Relaxed structures: Ni5SiSe2

Sheets with different numbers of (001) layers were taken from layered Ni5SiSe2, stacked as in the bulk. Indices refer to the conventional cell of the ordered crystal (I4/mmm). Each sheet stands free in vacuum, and its atoms and in-plane lattice relaxed.

Ni5SiSe2 (I4/mmm), relaxed in rVV10:
{"group": "I4/mmm", "cell": {"a": 3.605, "c": 17.987}, "sites": [["Ni", "2a", 0, 0, 0], ["Ni", "8g", 0, 0.5, 0.0944], ["Se", "4e", 0, 0, 0.1799], ["Si", "2b", 0, 0, 0.5]]}

A sheet of Ni5SiSe2 (I4/mmm), 1 layer, relaxed in r2SCAN+D3(BJ):
8
Lattice="3.5262 0 0 0 3.5262 0 0 0 19.4703" pbc="T T F"
Se 0 0 6.557
Ni 1.763 0 8.064
Ni 0 1.763 8.064
Ni 0 0 9.735
Si 1.763 1.763 9.735
Ni 1.763 0 11.406
Ni 0 1.763 11.406
Se 0 0 12.914

A sheet of Ni5SiSe2 (I4/mmm), 1 layer, relaxed in rVV10:
8
Lattice="3.5968 0 0 0 3.5968 0 0 0 19.4703" pbc="T T F"
Se 0 0 6.492
Ni 1.798 0 8.033
Ni 0 1.798 8.033
Ni 0 0 9.735
Si 1.798 1.798 9.735
Ni 1.798 0 11.437
Ni 0 1.798 11.437
Se 0 0 12.978

A sheet of Ni5SiSe2 (I4/mmm), 2 layers, relaxed in r2SCAN+D3(BJ):
16
Lattice="3.5276 0 0 0 3.5276 0 0 0 28.455" pbc="T T F"
Se 0 0 6.629
Ni 1.764 0 8.136
Ni 0 1.764 8.136
Ni 0 0 9.804
Si 1.764 1.764 9.809
Ni 1.764 0 11.475
Ni 0 1.764 11.475
Se 0 0 12.977
Se 1.764 1.764 15.478
Ni 1.764 0 16.98
Ni 0 1.764 16.98
Si 0 0 18.646
Ni 1.764 1.764 18.65
Ni 1.764 0 20.319
Ni 0 1.764 20.319
Se 1.764 1.764 21.826

A sheet of Ni5SiSe2 (I4/mmm), 2 layers, relaxed in rVV10:
16
Lattice="3.6 0 0 0 3.6 0 0 0 28.455" pbc="T T F"
Se 0 0 6.488
Ni 1.8 0 8.027
Ni 0 1.8 8.027
Ni 0 0 9.727
Si 1.8 1.8 9.731
Ni 1.8 0 11.429
Ni 0 1.8 11.429
Se 0 0 12.969
Se 1.8 1.8 15.486
Ni 1.8 0 17.026
Ni 0 1.8 17.026
Si 0 0 18.724
Ni 1.8 1.8 18.728
Ni 1.8 0 20.428
Ni 0 1.8 20.428
Se 1.8 1.8 21.967

A sheet of Ni5SiSe2 (I4/mmm), 3 layers, relaxed in r2SCAN+D3(BJ):
24
Lattice="3.5282 0 0 0 3.5282 0 0 0 37.4396" pbc="T T F"
Se 0 0 6.705
Ni 1.764 0 8.211
Ni 0 1.764 8.211
Ni 0 0 9.879
Si 1.764 1.764 9.884
Ni 1.764 0 11.549
Ni 0 1.764 11.549
Se 0 0 13.051
Se 1.764 1.764 15.55
Ni 1.764 0 17.052
Ni 0 1.764 17.052
Si 0 0 18.72
Ni 1.764 1.764 18.72
Ni 1.764 0 20.388
Ni 0 1.764 20.388
Se 1.764 1.764 21.889
Se 0 0 24.389
Ni 1.764 0 25.891
Ni 0 1.764 25.891
Ni 0 0 27.56
Si 1.764 1.764 27.556
Ni 1.764 0 29.229
Ni 0 1.764 29.229
Se 0 0 30.735

A sheet of Ni5SiSe2 (I4/mmm), 3 layers, relaxed in rVV10:
24
Lattice="3.6013 0 0 0 3.6013 0 0 0 37.4396" pbc="T T F"
Se 0 0 6.485
Ni 1.801 0 8.023
Ni 0 1.801 8.023
Ni 0 0 9.722
Si 1.801 1.801 9.726
Ni 1.801 0 11.423
Ni 0 1.801 11.423
Se 0 0 12.963
Se 1.801 1.801 15.481
Ni 1.801 0 17.02
Ni 0 1.801 17.02
Si 0 0 18.72
Ni 1.801 1.801 18.72
Ni 1.801 0 20.42
Ni 0 1.801 20.42
Se 1.801 1.801 21.959
Se 0 0 24.477
Ni 1.801 0 26.017
Ni 0 1.801 26.017
Ni 0 0 27.717
Si 1.801 1.801 27.713
Ni 1.801 0 29.416
Ni 0 1.801 29.416
Se 0 0 30.955
